Relaxed crystal structures

Ca2Al7Si (P4mm), relaxed in r2SCAN:
{"group": "P4mm", "cell": {"a": 4.355, "c": 10.845}, "sites": [["Ca", "1a", 0, 0, 0], ["Ca", "1b", 0.5, 0.5, 0.5002], ["Al", "2c", 0.5, 0, 0.2577], ["Al", "2c", 0.5, 0, 0.7488], ["Si", "1a", 0, 0, 0.3851], ["Al", "1a", 0, 0, 0.6115], ["Al", "1b", 0.5, 0.5, 0.8867], ["Al", "1b", 0.5, 0.5, 0.123]]}

Ca2In5Si (P4/mmm), relaxed in r2SCAN:
{"group": "P4/mmm", "cell": {"a": 4.554, "c": 9.435}, "sites": [["Ca", "1a", 0, 0, 0], ["Ca", "1b", 0, 0, 0.5], ["Si", "1c", 0.5, 0.5, 0], ["In", "1d", 0.5, 0.5, 0.5], ["In", "4i", 0, 0.5, 0.2446]]}

Ca4In3Si (Im-3m), relaxed in r2SCAN:
{"group": "Im-3m", "cell": {"a": 7.553}, "sites": [["Ca", "8c", 0.25, 0.25, 0.25], ["Si", "2a", 0, 0, 0], ["In", "6b", 0, 0.5, 0.5]]}

Ca2Cd5Si (P4/mmm), relaxed in PBEsol:
{"group": "P4/mmm", "cell": {"a": 4.398, "c": 9.264}, "sites": [["Ca", "1a", 0, 0, 0], ["Ca", "1b", 0, 0, 0.5], ["Si", "1c", 0.5, 0.5, 0], ["Cd", "1d", 0.5, 0.5, 0.5], ["Cd", "4i", 0, 0.5, 0.2442]]}

Ca2Al5Si (P4/mmm), relaxed in PBEsol:
{"group": "P4/mmm", "cell": {"a": 4.2, "c": 8.505}, "sites": [["Ca", "1a", 0, 0, 0], ["Ca", "1b", 0, 0, 0.5], ["Si", "1c", 0.5, 0.5, 0], ["Al", "1d", 0.5, 0.5, 0.5], ["Al", "4i", 0, 0.5, 0.2512]]}

Ca2Pb5Si (P4/mmm), relaxed in PBEsol:
{"group": "P4/mmm", "cell": {"a": 4.757, "c": 9.518}, "sites": [["Ca", "1a", 0, 0, 0], ["Ca", "1b", 0, 0, 0.5], ["Si", "1c", 0.5, 0.5, 0], ["Pb", "1d", 0.5, 0.5, 0.5], ["Pb", "4i", 0, 0.5, 0.2386]]}

CaIr2Si2 (I4/mmm), relaxed in PBEsol:
{"group": "I4/mmm", "cell": {"a": 4.068, "c": 9.934}, "sites": [["Ca", "2a", 0, 0, 0], ["Ir", "4d", 0, 0.5, 0.25], ["Si", "4e", 0, 0, 0.3752]]}
